Relaxed surfaces of HfW4O12 (I4/mmm)

Miller indices refer to the conventional cell with roughly a = 7.8 Å, c = 7.4 Å. A slab's termination, or an adsorbate's site, needn't be the most stable one. Unless it was free, the lattice is the bulk crystal's, which may come from another functional.

A (211) slab with H added as an adsorbate (HHf6O72W24, net moment 1 μB), relaxed in r2SCAN+U with the first 30 atoms held:
103
Lattice="10.5879 0 0 0.6093 13.077 0 0 0 24.335" pbc="T T F"
O 1.141 1.249 6.439
O 1.695 7.58 6.479
O 7.26 0.626 6.804
O 6.551 6.418 6.799
O 5.696 9.235 6.803
O 5.445 12.877 6.757
O 5.497 2.732 6.928
W 2.471 5.68 6.867
O 4.199 6.354 6.955
W 8.804 12.233 7.067
O 10.59 12.365 7.127
O 0.717 5.575 7.446
O 3.326 4.074 7.606
Hf 5.484 4.709 7.724
O 3.548 10.669 7.737
W 0.178 1.051 7.827
W 5.802 7.725 7.807
O 7.818 10.817 7.807
Hf 5.429 11.123 7.759
W 5.507 1.179 7.859
W 0.525 7.536 7.873
O 9.319 2.257 8.048
O 9.62 8.68 8.045
O 7.47 4.173 8.1
O 3.921 1.605 8.714
O 4.232 8.146 8.789
O 7.072 8.486 8.856
O 1.492 8.84 8.897
O 1.222 2.295 8.954
O 6.759 1.893 9.069
O 6.228 12.614 9.078
O 5.83 6.128 9.214
W 8.227 3.141 9.326
W 3.256 9.667 9.348
W 2.969 3.16 9.372
W 8.545 9.63 9.441
O 0.123 0.136 9.636
O 4.785 3.983 9.645
O 10.8 6.816 9.654
O 5.065 10.533 9.768
O 9.85 4.202 9.857
O 2.054 4.619 10.011
O 10.355 10.318 10.089
O 2.37 11.1 10.168
O 7.666 10.822 10.475
O 8.886 1.863 10.784
O 7.234 4.16 10.752
O 9.004 8.325 10.759
W 0.395 5.226 10.885
Hf 0.581 8.478 10.947
W 6.012 11.901 10.924
Hf 0.487 1.753 10.966
W 5.749 5.191 10.98
W 0.791 11.758 11.004
O 2.522 2.206 11.121
O 2.703 8.618 11.113
O 4.58 12.966 11.228
O 4.13 6.114 11.447
O 9.847 12.41 11.813
O 1.355 0.105 11.895
O 9.418 5.922 11.873
O 1.411 6.536 11.894
O 0.474 3.694 12.145
O 6.7 6.529 12.205
O 7.115 13.064 12.208
O 1.04 10.241 12.302
W 8.276 0.969 12.459
W 8.492 7.331 12.533
W 3.233 7.377 12.506
O 5.999 10.957 12.637
W 3.087 1 12.654
O 4.492 2.102 12.812
O 10.099 1.523 12.916
O 5.621 4.428 12.926
O 10.281 8.265 12.932
O 4.718 8.644 12.943
O 7.581 8.946 13.073
O 7.411 2.368 13.18
O 4.376 12.88 13.804
O 1.943 1.868 13.869
W 0.339 2.968 13.979
W 0.787 9.405 13.995
W 5.971 9.357 13.997
Hf 6.375 12.359 14.134
W 5.769 2.899 14.212
Hf 6.343 5.98 14.22
O 4.047 6.317 14.214
O 2.255 8.453 14.178
O 8.222 6.55 14.274
O 8.679 12.972 14.252
O 1.289 4.665 14.641
O 0.567 11.235 14.749
W 3.055 4.863 14.796
O 5.772 1.211 14.923
O 7.612 10.749 14.946
O 5.244 10.694 14.982
W 9.333 11.414 15.011
O 6.073 7.921 15.088
O 4.048 3.422 15.169
O 6.537 4.276 15.242
O 9.815 2.941 15.261
H 9.196 8.636 15.27
O 9.863 9.337 15.37

A (211) slab with H added as an adsorbate (HHf6O72W24, net moment 1 μB), relaxed in r2SCAN+U with the first 30 atoms held:
103
Lattice="10.5879 0 0 0.6093 13.077 0 0 0 24.335" pbc="T T F"
O 1.141 1.249 6.439
O 1.695 7.58 6.479
O 7.26 0.626 6.804
O 6.551 6.418 6.799
O 5.696 9.235 6.803
O 5.445 12.877 6.757
O 5.497 2.732 6.928
W 2.471 5.68 6.867
O 4.199 6.354 6.955
W 8.804 12.233 7.067
O 10.59 12.365 7.127
O 0.717 5.575 7.446
O 3.326 4.074 7.606
Hf 5.484 4.709 7.724
O 3.548 10.669 7.737
W 0.178 1.051 7.827
W 5.802 7.725 7.807
O 7.818 10.817 7.807
Hf 5.429 11.123 7.759
W 5.507 1.179 7.859
W 0.525 7.536 7.873
O 9.319 2.257 8.048
O 9.62 8.68 8.045
O 7.47 4.173 8.1
O 3.921 1.605 8.714
O 4.232 8.146 8.789
O 7.072 8.486 8.856
O 1.492 8.84 8.897
O 1.222 2.295 8.954
O 6.759 1.893 9.069
O 6.223 12.622 9.078
O 5.842 6.109 9.208
W 8.271 3.154 9.328
W 2.953 3.17 9.38
W 3.25 9.676 9.362
W 8.505 9.66 9.433
O 0.106 0.182 9.6
O 4.786 3.964 9.652
O 10.854 6.841 9.712
O 9.826 4.158 9.805
O 5.07 10.533 9.761
O 2.033 4.618 9.972
O 10.326 10.386 10.028
O 2.395 11.039 10.199
O 7.639 10.831 10.475
O 7.275 4.144 10.685
O 8.826 1.871 10.767
O 8.989 8.355 10.753
W 0.408 5.268 10.941
Hf 0.508 8.667 10.859
W 5.961 11.918 10.933
Hf 0.433 1.767 10.961
W 5.74 5.168 10.984
W 0.793 11.797 11.029
O 2.489 2.223 11.125
O 2.597 8.497 11.142
O 4.532 12.985 11.206
O 4.18 6.125 11.403
O 9.379 5.886 11.812
O 9.71 12.428 11.806
O 1.322 0.123 11.903
O 1.528 6.229 12.026
O 0.369 3.658 12.119
O 6.714 6.494 12.184
O 7.031 13.065 12.231
O 0.945 10.215 12.332
W 8.251 0.889 12.445
W 3.212 7.31 12.523
W 8.49 7.328 12.51
O 5.959 10.935 12.615
W 3.054 1.022 12.661
O 4.471 2.106 12.826
O 10.059 1.503 12.916
O 5.632 4.407 12.895
O 10.33 8.146 12.868
O 4.696 8.604 12.913
O 7.565 8.919 13.025
O 7.396 2.333 13.208
O 4.333 12.875 13.784
O 1.912 1.884 13.873
W 0.279 2.956 13.969
W 0.746 9.333 13.99
W 5.94 9.337 13.967
Hf 6.333 12.34 14.137
W 5.793 2.857 14.205
Hf 6.347 5.954 14.196
O 4.053 6.267 14.199
O 8.23 6.541 14.247
O 2.236 8.404 14.151
O 8.608 12.916 14.278
O 1.286 4.617 14.637
W 3.053 4.81 14.806
O 11.095 11.152 14.784
O 5.725 1.177 14.94
O 5.179 10.652 14.949
O 7.545 10.687 14.92
W 9.273 11.344 15.004
O 6.069 7.897 15.051
O 9.757 2.956 15.25
O 4.055 3.396 15.194
O 6.547 4.249 15.215
H 9.115 8.55 15.212
O 9.782 9.25 15.319

A (211) slab with H added as an adsorbate (HHf6O72W24, net moment 1 μB), relaxed in r2SCAN+U with the first 30 atoms held:
103
Lattice="10.5879 0 0 0.6093 13.077 0 0 0 24.335" pbc="T T F"
O 1.141 1.249 6.439
O 1.695 7.58 6.479
O 7.26 0.626 6.804
O 6.551 6.418 6.799
O 5.696 9.235 6.803
O 5.445 12.877 6.757
O 5.497 2.732 6.928
W 2.471 5.68 6.867
O 4.199 6.354 6.955
W 8.804 12.233 7.067
O 10.59 12.365 7.127
O 0.717 5.575 7.446
O 3.326 4.074 7.606
Hf 5.484 4.709 7.724
O 3.548 10.669 7.737
W 0.178 1.051 7.827
W 5.802 7.725 7.807
O 7.818 10.817 7.807
Hf 5.429 11.123 7.759
W 5.507 1.179 7.859
W 0.525 7.536 7.873
O 9.319 2.257 8.048
O 9.62 8.68 8.045
O 7.47 4.173 8.1
O 3.921 1.605 8.714
O 4.232 8.146 8.789
O 7.072 8.486 8.856
O 1.492 8.84 8.897
O 1.222 2.295 8.954
O 6.759 1.893 9.069
O 6.225 12.614 9.075
O 5.832 6.12 9.199
W 8.281 3.158 9.338
W 2.954 3.171 9.383
W 3.254 9.663 9.354
W 8.508 9.656 9.432
O 0.144 0.146 9.605
O 4.781 3.97 9.657
O 10.858 6.847 9.711
O 9.823 4.196 9.792
O 5.06 10.533 9.764
O 2.032 4.618 9.974
O 10.334 10.374 10.018
O 2.368 11.056 10.187
O 7.649 10.833 10.475
O 8.856 1.901 10.743
O 7.269 4.162 10.68
O 8.986 8.351 10.747
W 0.407 5.269 10.943
Hf 0.51 8.652 10.859
W 5.97 11.917 10.936
Hf 0.43 1.772 10.981
W 5.737 5.176 10.99
W 0.785 11.803 11.019
O 2.489 2.227 11.126
O 2.603 8.531 11.133
O 4.554 12.999 11.203
O 4.176 6.165 11.376
O 9.824 12.391 11.73
O 9.394 5.903 11.833
O 1.335 0.106 11.889
O 1.528 6.253 12.015
O 0.362 3.657 12.116
O 6.719 6.505 12.183
O 7.06 13.05 12.239
O 0.981 10.265 12.305
W 8.234 0.915 12.487
W 3.219 7.326 12.517
W 8.488 7.341 12.519
O 5.956 10.944 12.617
W 3.067 1.028 12.658
O 4.477 2.116 12.827
O 10.074 1.483 12.913
O 5.59 4.442 12.887
O 10.332 8.198 12.858
O 4.701 8.618 12.911
O 7.561 8.93 13.027
O 7.394 2.436 13.218
O 4.343 12.88 13.78
O 1.914 1.882 13.863
W 0.28 2.946 13.977
W 0.761 9.373 13.98
W 5.939 9.351 13.974
Hf 6.34 12.352 14.149
W 5.815 2.871 14.181
Hf 6.327 5.976 14.195
O 4.032 6.291 14.184
O 2.244 8.446 14.151
O 8.218 6.563 14.254
O 8.637 12.904 14.304
O 1.271 4.619 14.618
W 3.042 4.816 14.794
O 11.104 11.172 14.791
O 5.739 1.184 14.923
O 7.545 10.679 14.918
O 5.178 10.667 14.954
W 9.273 11.337 15.017
O 6.055 7.913 15.06
O 4.038 3.41 15.182
O 6.531 4.281 15.206
H 9.164 8.525 15.194
O 9.785 2.908 15.279
O 9.811 9.243 15.312

A (211) slab with H added as an adsorbate (HHf6O72W24, net moment 1 μB), relaxed in r2SCAN+U with the first 30 atoms held:
103
Lattice="10.5879 0 0 0.6093 13.077 0 0 0 24.335" pbc="T T F"
O 1.141 1.249 6.439
O 1.695 7.58 6.479
O 7.26 0.626 6.804
O 6.551 6.418 6.799
O 5.696 9.235 6.803
O 5.445 12.877 6.757
O 5.497 2.732 6.928
W 2.471 5.68 6.867
O 4.199 6.354 6.955
W 8.804 12.233 7.067
O 10.59 12.365 7.127
O 0.717 5.575 7.446
O 3.326 4.074 7.606
Hf 5.484 4.709 7.724
O 3.548 10.669 7.737
W 0.178 1.051 7.827
W 5.802 7.725 7.807
O 7.818 10.817 7.807
Hf 5.429 11.123 7.759
W 5.507 1.179 7.859
W 0.525 7.536 7.873
O 9.319 2.257 8.048
O 9.62 8.68 8.045
O 7.47 4.173 8.1
O 3.921 1.605 8.714
O 4.232 8.146 8.789
O 7.072 8.486 8.856
O 1.492 8.84 8.897
O 1.222 2.295 8.954
O 6.759 1.893 9.069
O 6.221 12.61 9.08
O 5.822 6.132 9.204
W 8.238 3.17 9.348
W 3.25 9.665 9.346
W 2.971 3.159 9.371
W 8.529 9.633 9.439
O 0.108 0.151 9.633
O 4.783 3.986 9.648
O 10.816 6.821 9.665
O 5.056 10.527 9.768
O 9.874 4.17 9.858
O 2.084 4.636 9.994
O 10.342 10.339 10.055
O 2.36 11.095 10.164
O 7.641 10.808 10.488
O 7.24 4.162 10.732
O 8.873 1.869 10.802
O 9 8.323 10.756
W 0.441 5.243 10.891
Hf 0.543 8.56 10.923
W 5.983 11.9 10.922
Hf 0.459 1.784 10.958
W 5.741 5.201 10.983
W 0.784 11.785 10.997
O 2.515 2.22 11.122
O 2.675 8.613 11.135
O 4.555 12.966 11.218
O 4.168 6.193 11.463
O 9.823 12.417 11.781
O 1.337 0.121 11.886
O 9.421 5.869 11.851
O 1.465 6.456 11.921
O 0.476 3.688 12.143
O 6.479 0 12.18
O 6.723 6.523 12.207
O 0.977 10.255 12.269
W 8.277 0.949 12.481
W 8.541 7.273 12.531
W 3.225 7.406 12.539
W 3.069 1.012 12.652
O 5.933 10.97 12.657
O 4.485 2.099 12.814
O 10.089 1.522 12.931
O 5.613 4.436 12.922
O 10.313 8.213 12.891
O 4.757 8.649 12.992
O 7.572 8.93 13.012
O 7.401 2.348 13.206
O 4.351 12.879 13.796
O 1.936 1.87 13.874
W 0.331 2.975 13.98
W 0.717 9.449 13.996
W 6.075 9.35 13.972
Hf 6.422 12.422 14.093
W 5.761 2.906 14.214
Hf 6.339 5.978 14.213
O 4.049 6.352 14.241
O 8.222 6.5 14.246
O 2.222 8.511 14.165
O 8.622 12.884 14.221
O 1.283 4.674 14.635
O 0.539 11.36 14.633
W 3.045 4.886 14.795
H 4.187 10.924 14.828
O 5.749 1.227 14.945
O 7.446 10.75 14.889
W 9.314 11.266 14.995
O 6.134 7.958 15.089
O 5.11 10.76 15.062
O 4.035 3.442 15.16
O 6.53 4.281 15.238
O 9.793 9.436 15.232
O 9.802 2.971 15.254

A (211) slab with H added as an adsorbate (HHf6O72W24, net moment 1 μB), relaxed in r2SCAN+U with the first 30 atoms held:
103
Lattice="10.5879 0 0 0.6093 13.077 0 0 0 24.335" pbc="T T F"
O 1.141 1.249 6.439
O 1.695 7.58 6.479
O 7.26 0.626 6.804
O 6.551 6.418 6.799
O 5.696 9.235 6.803
O 5.445 12.877 6.757
O 5.497 2.732 6.928
W 2.471 5.68 6.867
O 4.199 6.354 6.955
W 8.804 12.233 7.067
O 10.59 12.365 7.127
O 0.717 5.575 7.446
O 3.326 4.074 7.606
Hf 5.484 4.709 7.724
O 3.548 10.669 7.737
W 0.178 1.051 7.827
W 5.802 7.725 7.807
O 7.818 10.817 7.807
Hf 5.429 11.123 7.759
W 5.507 1.179 7.859
W 0.525 7.536 7.873
O 9.319 2.257 8.048
O 9.62 8.68 8.045
O 7.47 4.173 8.1
O 3.921 1.605 8.714
O 4.232 8.146 8.789
O 7.072 8.486 8.856
O 1.492 8.84 8.897
O 1.222 2.295 8.954
O 6.759 1.893 9.069
O 6.227 12.622 9.073
O 5.842 6.12 9.205
W 8.276 3.164 9.339
W 2.961 3.164 9.387
W 3.275 9.684 9.351
W 8.516 9.651 9.423
O 0.123 0.168 9.613
O 4.784 3.984 9.665
O 10.867 6.844 9.711
O 5.035 10.533 9.729
O 9.828 4.167 9.808
O 2.053 4.643 9.945
O 10.316 10.42 9.991
O 2.325 11.056 10.182
O 7.619 10.754 10.497
O 7.272 4.153 10.686
O 9.017 8.351 10.748
O 8.837 1.872 10.783
Hf 0.516 8.701 10.834
W 0.46 5.275 10.933
W 6.038 11.911 10.933
Hf 0.468 1.799 11.001
W 5.746 5.207 10.987
W 0.767 11.834 11.011
O 2.497 2.257 11.125
O 2.618 8.556 11.154
O 4.489 13.023 11.279
O 4.213 6.205 11.425
O 9.41 5.861 11.818
O 9.789 12.432 11.756
O 1.312 0.119 11.891
O 1.569 6.257 12.012
O 0.395 3.67 12.116
O 6.751 6.527 12.167
O 6.469 0.059 12.278
O 0.933 10.286 12.265
W 8.246 0.969 12.51
W 8.571 7.299 12.508
W 3.232 7.384 12.546
W 3.141 0.985 12.635
O 5.932 11.009 12.699
O 4.512 2.131 12.841
O 10.379 8.166 12.829
O 10.077 1.514 12.924
O 5.635 4.462 12.901
O 4.749 8.671 12.968
O 7.573 8.936 12.98
O 7.435 2.409 13.222
O 1.929 1.901 13.832
W 6.074 9.378 13.939
O 4.368 12.929 13.893
W 0.335 2.957 13.987
W 0.725 9.423 13.976
O 2.231 8.48 14.14
Hf 6.422 12.447 14.146
W 5.781 2.928 14.231
Hf 6.361 6.006 14.187
O 4.059 6.336 14.22
O 8.248 6.524 14.219
O 8.665 12.908 14.246
O 1.293 4.664 14.622
O 0.569 11.322 14.663
W 3.054 4.866 14.797
O 7.473 10.752 14.877
H 4.205 10.915 14.896
O 5.8 1.259 14.976
O 6.139 7.971 15.05
W 9.336 11.268 14.977
O 5.133 10.745 15.1
O 4.065 3.45 15.197
O 6.55 4.321 15.225
O 9.782 9.403 15.157
O 9.861 2.898 15.309

A (211) slab with H added as an adsorbate (HHf6O72W24, net moment 1 μB), relaxed in r2SCAN+U with the first 30 atoms held:
103
Lattice="10.5879 0 0 0.6093 13.077 0 0 0 24.335" pbc="T T F"
O 1.141 1.249 6.439
O 1.695 7.58 6.479
O 7.26 0.626 6.804
O 6.551 6.418 6.799
O 5.696 9.235 6.803
O 5.445 12.877 6.757
O 5.497 2.732 6.928
W 2.471 5.68 6.867
O 4.199 6.354 6.955
W 8.804 12.233 7.067
O 10.59 12.365 7.127
O 0.717 5.575 7.446
O 3.326 4.074 7.606
Hf 5.484 4.709 7.724
O 3.548 10.669 7.737
W 0.178 1.051 7.827
W 5.802 7.725 7.807
O 7.818 10.817 7.807
Hf 5.429 11.123 7.759
W 5.507 1.179 7.859
W 0.525 7.536 7.873
O 9.319 2.257 8.048
O 9.62 8.68 8.045
O 7.47 4.173 8.1
O 3.921 1.605 8.714
O 4.232 8.146 8.789
O 7.072 8.486 8.856
O 1.492 8.84 8.897
O 1.222 2.295 8.954
O 6.759 1.893 9.069
O 6.218 12.603 9.087
O 5.846 6.13 9.21
W 8.244 3.136 9.326
W 3.253 9.673 9.345
W 2.981 3.128 9.382
W 8.547 9.635 9.446
O 0.114 0.143 9.606
O 10.751 6.807 9.644
O 4.783 4.006 9.654
O 9.79 4.115 9.81
O 5.056 10.521 9.765
O 10.331 10.369 10.006
O 2 4.703 10.056
O 2.359 11.115 10.149
O 7.636 10.797 10.492
O 7.251 4.142 10.694
O 8.836 1.827 10.776
W 0.445 5.233 10.823
O 9.042 8.342 10.781
W 5.971 11.891 10.922
Hf 0.437 1.75 10.97
W 5.735 5.204 10.97
Hf 0.595 8.454 10.974
W 0.76 11.749 10.965
O 2.745 8.687 11.139
O 2.473 2.203 11.162
O 4.54 12.945 11.234
O 4.189 6.207 11.429
O 9.45 5.868 11.821
O 9.809 12.41 11.763
O 1.316 0.095 11.901
O 1.43 6.661 11.855
O 0.387 3.665 12.087
O 6.741 6.513 12.177
O 0.946 10.222 12.238
O 7.066 13.072 12.182
W 8.248 0.925 12.475
W 8.557 7.27 12.529
W 3.242 7.442 12.515
W 3.026 1.002 12.658
O 5.942 10.955 12.667
O 4.456 2.09 12.815
O 10.063 1.505 12.929
O 5.604 4.435 12.887
O 10.283 8.215 12.958
O 4.793 8.634 13.002
O 7.589 8.913 13.025
O 7.384 2.342 13.183
O 4.338 12.876 13.811
O 1.901 1.878 13.887
W 0.297 2.986 13.942
W 6.097 9.341 13.989
W 0.717 9.468 13.995
O 2.24 8.547 14.128
Hf 6.395 12.412 14.096
W 5.739 2.89 14.188
Hf 6.34 5.967 14.188
O 4.049 6.359 14.201
O 8.232 6.462 14.222
O 8.604 12.879 14.211
O 1.27 4.699 14.528
O 11.113 11.388 14.58
W 3.031 4.889 14.725
H 4.184 10.894 14.833
O 5.742 1.225 14.942
O 7.445 10.747 14.906
W 9.311 11.272 14.998
O 4.017 3.452 15.124
O 6.157 7.936 15.094
O 5.108 10.744 15.072
O 9.767 3.037 15.214
O 6.515 4.271 15.205
O 9.828 9.466 15.282

A (211) slab with H added as an adsorbate (HHf6O72W24, net moment 1 μB), relaxed in r2SCAN+U with the first 30 atoms held:
103
Lattice="10.5879 0 0 0.6093 13.077 0 0 0 24.335" pbc="T T F"
O 1.141 1.249 6.439
O 1.695 7.58 6.479
O 7.26 0.626 6.804
O 6.551 6.418 6.799
O 5.696 9.235 6.803
O 5.445 12.877 6.757
O 5.497 2.732 6.928
W 2.471 5.68 6.867
O 4.199 6.354 6.955
W 8.804 12.233 7.067
O 10.59 12.365 7.127
O 0.717 5.575 7.446
O 3.326 4.074 7.606
Hf 5.484 4.709 7.724
O 3.548 10.669 7.737
W 0.178 1.051 7.827
W 5.802 7.725 7.807
O 7.818 10.817 7.807
Hf 5.429 11.123 7.759
W 5.507 1.179 7.859
W 0.525 7.536 7.873
O 9.319 2.257 8.048
O 9.62 8.68 8.045
O 7.47 4.173 8.1
O 3.921 1.605 8.714
O 4.232 8.146 8.789
O 7.072 8.486 8.856
O 1.492 8.84 8.897
O 1.222 2.295 8.954
O 6.759 1.893 9.069
O 6.219 12.616 9.079
O 5.836 6.119 9.208
W 8.259 3.143 9.334
W 3.251 9.673 9.345
W 2.954 3.166 9.381
W 8.558 9.63 9.438
O 0.104 0.152 9.604
O 10.778 6.82 9.621
O 4.784 3.978 9.657
O 9.821 4.055 9.827
O 5.061 10.521 9.758
O 2.083 4.641 9.993
O 10.332 10.38 9.987
O 2.363 11.118 10.147
O 7.637 10.8 10.484
O 7.259 4.147 10.689
O 8.828 1.818 10.783
O 9.047 8.352 10.786
W 0.421 5.238 10.875
W 5.987 11.878 10.923
Hf 0.426 1.776 10.986
W 5.731 5.198 10.977
Hf 0.598 8.436 10.957
W 0.757 11.752 10.954
O 2.497 2.21 11.117
O 2.749 8.682 11.133
O 4.551 12.938 11.217
O 4.185 6.196 11.422
O 9.407 5.861 11.828
O 9.807 12.399 11.76
O 1.326 0.111 11.879
O 1.446 6.648 11.853
O 0.399 3.621 12.139
O 6.729 6.509 12.181
O 0.935 10.212 12.22
O 7.066 13.063 12.186
W 8.248 0.912 12.482
W 8.553 7.269 12.536
W 3.247 7.441 12.513
W 3.042 0.986 12.64
O 5.937 10.954 12.665
O 4.467 2.078 12.799
O 10.062 1.471 12.942
O 5.602 4.427 12.883
O 10.291 8.192 12.96
O 4.797 8.632 12.995
O 7.585 8.918 13.031
O 7.385 2.334 13.186
O 4.331 12.861 13.792
O 1.923 1.856 13.863
W 0.3 2.947 13.969
W 6.093 9.336 13.994
W 0.722 9.461 13.979
O 2.251 8.554 14.121
Hf 6.4 12.402 14.102
W 5.74 2.881 14.186
Hf 6.329 5.965 14.191
O 4.038 6.345 14.195
O 8.212 6.475 14.237
O 8.603 12.871 14.217
O 1.267 4.665 14.57
O 11.113 11.384 14.558
W 3.026 4.872 14.734
H 4.196 10.928 14.815
O 5.729 1.215 14.938
O 7.45 10.738 14.909
W 9.317 11.259 14.999
O 4.014 3.434 15.122
O 6.137 7.934 15.103
O 5.112 10.756 15.068
O 9.755 2.997 15.232
O 6.508 4.262 15.202
O 9.84 9.458 15.278

A (211) slab with H added as an adsorbate (HHf6O72W24, net moment 1 μB), relaxed in r2SCAN+U with the first 30 atoms held:
103
Lattice="10.5879 0 0 0.6093 13.077 0 0 0 24.335" pbc="T T F"
O 1.141 1.249 6.439
O 1.695 7.58 6.479
O 7.26 0.626 6.804
O 6.551 6.418 6.799
O 5.696 9.235 6.803
O 5.445 12.877 6.757
O 5.497 2.732 6.928
W 2.471 5.68 6.867
O 4.199 6.354 6.955
W 8.804 12.233 7.067
O 10.59 12.365 7.127
O 0.717 5.575 7.446
O 3.326 4.074 7.606
Hf 5.484 4.709 7.724
O 3.548 10.669 7.737
W 0.178 1.051 7.827
W 5.802 7.725 7.807
O 7.818 10.817 7.807
Hf 5.429 11.123 7.759
W 5.507 1.179 7.859
W 0.525 7.536 7.873
O 9.319 2.257 8.048
O 9.62 8.68 8.045
O 7.47 4.173 8.1
O 3.921 1.605 8.714
O 4.232 8.146 8.789
O 7.072 8.486 8.856
O 1.492 8.84 8.897
O 1.222 2.295 8.954
O 6.759 1.893 9.069
O 6.224 12.625 9.078
O 5.851 6.116 9.19
W 8.198 3.143 9.361
W 2.95 3.154 9.401
W 3.246 9.669 9.359
W 8.507 9.68 9.439
O 0.115 0.265 9.703
O 4.785 3.968 9.651
O 0.368 6.851 9.754
O 5.049 10.533 9.763
O 9.949 3.864 9.976
O 2.062 4.616 10.011
O 10.303 10.462 9.982
O 2.323 11.069 10.145
O 7.611 10.82 10.488
O 7.292 4.143 10.657
O 9.027 8.369 10.732
O 8.717 1.767 10.752
Hf 0.518 8.761 10.84
Hf 0.252 2.16 10.858
W 5.934 11.913 10.939
W 5.68 5.243 10.99
W 0.483 5.334 11.048
W 0.807 11.899 11.049
O 2.386 2.191 11.131
O 2.631 8.578 11.136
O 4.525 12.988 11.188
O 4.185 6.207 11.366
O 9.428 5.808 11.677
O 9.769 12.375 11.785
O 1.994 13.032 12.025
O 1.662 6.242 12.136
O 6.688 6.499 12.156
O 7.045 13.059 12.202
O 0.452 3.764 12.297
O 0.966 10.316 12.267
W 8.233 0.888 12.482
W 8.553 7.32 12.492
W 3.215 7.421 12.584
O 5.891 10.957 12.644
W 2.965 0.978 12.662
O 10.065 1.555 12.817
O 4.39 2.103 12.826
O 10.437 8.171 12.789
O 5.613 4.401 12.856
O 4.674 8.687 13.029
O 7.515 8.946 12.983
O 7.372 2.311 13.183
O 4.33 12.86 13.778
O 1.878 1.796 13.944
W 6.068 9.331 13.982
W 0.721 9.427 13.961
W 0.287 2.893 14.057
Hf 6.376 5.935 14.144
Hf 6.36 12.394 14.112
W 5.725 2.86 14.17
O 3.996 6.256 14.175
O 8.262 6.417 14.157
O 2.237 8.528 14.206
O 8.596 12.848 14.23
O 11.1 11.321 14.678
O 1.263 4.519 14.84
H 4.14 10.891 14.808
O 5.723 1.196 14.937
W 3.022 4.82 14.867
O 7.395 10.717 14.899
O 6.123 7.888 15.037
W 9.285 11.223 14.979
O 9.734 9.371 15.113
O 5.064 10.751 15.056
O 4.046 3.404 15.201
O 6.53 4.227 15.167
O 9.726 2.776 15.296

A (211) slab with H added as an adsorbate (HHf6O72W24, net moment 1 μB), relaxed in r2SCAN+U with the first 30 atoms held:
103
Lattice="10.5879 0 0 0.6093 13.077 0 0 0 24.335" pbc="T T F"
O 1.141 1.249 6.439
O 1.695 7.58 6.479
O 7.26 0.626 6.804
O 6.551 6.418 6.799
O 5.696 9.235 6.803
O 5.445 12.877 6.757
O 5.497 2.732 6.928
W 2.471 5.68 6.867
O 4.199 6.354 6.955
W 8.804 12.233 7.067
O 10.59 12.365 7.127
O 0.717 5.575 7.446
O 3.326 4.074 7.606
Hf 5.484 4.709 7.724
O 3.548 10.669 7.737
W 0.178 1.051 7.827
W 5.802 7.725 7.807
O 7.818 10.817 7.807
Hf 5.429 11.123 7.759
W 5.507 1.179 7.859
W 0.525 7.536 7.873
O 9.319 2.257 8.048
O 9.62 8.68 8.045
O 7.47 4.173 8.1
O 3.921 1.605 8.714
O 4.232 8.146 8.789
O 7.072 8.486 8.856
O 1.492 8.84 8.897
O 1.222 2.295 8.954
O 6.759 1.893 9.069
O 6.226 12.617 9.074
O 5.836 6.121 9.197
W 8.27 3.167 9.34
W 2.963 3.164 9.384
W 3.254 9.666 9.354
W 8.507 9.651 9.431
O 0.136 0.155 9.603
O 4.785 3.975 9.662
O 10.861 6.837 9.705
O 9.839 4.157 9.808
O 5.052 10.534 9.762
O 2.054 4.632 9.962
O 10.321 10.392 9.993
O 2.351 11.063 10.179
O 7.631 10.813 10.482
O 7.279 4.15 10.677
O 8.999 8.344 10.742
O 8.844 1.861 10.766
W 0.449 5.268 10.934
Hf 0.506 8.667 10.858
W 5.971 11.917 10.939
Hf 0.449 1.791 10.977
W 5.736 5.199 10.999
W 0.765 11.811 10.998
O 2.494 2.23 11.121
O 2.617 8.551 11.139
O 4.55 13.003 11.196
O 4.195 6.205 11.392
O 9.799 12.41 11.728
O 9.407 5.854 11.814
O 1.32 0.111 11.878
O 1.553 6.269 12.008
O 0.396 3.661 12.115
O 6.737 6.517 12.161
O 7.07 13.07 12.193
O 0.94 10.272 12.258
W 8.243 0.952 12.486
W 8.543 7.28 12.518
W 3.229 7.367 12.541
O 5.913 10.959 12.633
W 3.056 0.993 12.659
O 10.36 8.158 12.83
O 10.073 1.497 12.909
O 4.456 2.099 12.863
O 5.611 4.456 12.865
O 4.749 8.64 12.96
O 7.577 8.925 12.979
O 7.369 2.322 13.198
O 4.32 12.844 13.781
O 1.9 1.865 13.867
W 6.068 9.355 13.936
W 0.301 2.96 13.98
W 0.72 9.411 13.972
O 2.229 8.47 14.13
Hf 6.408 12.442 14.14
W 5.727 2.895 14.215
Hf 6.322 5.964 14.199
O 4.049 6.317 14.205
O 8.22 6.498 14.214
O 8.68 12.849 14.188
O 1.268 4.646 14.611
O 0.562 11.301 14.661
W 3.029 4.868 14.846
H 4.181 10.903 14.823
O 7.448 10.732 14.87
O 5.771 1.136 14.987
O 6.129 7.962 15.049
W 9.321 11.236 14.961
O 5.106 10.737 15.05
O 3.981 3.436 15.241
O 6.476 4.321 15.248
O 9.775 9.38 15.158
O 9.774 2.933 15.256
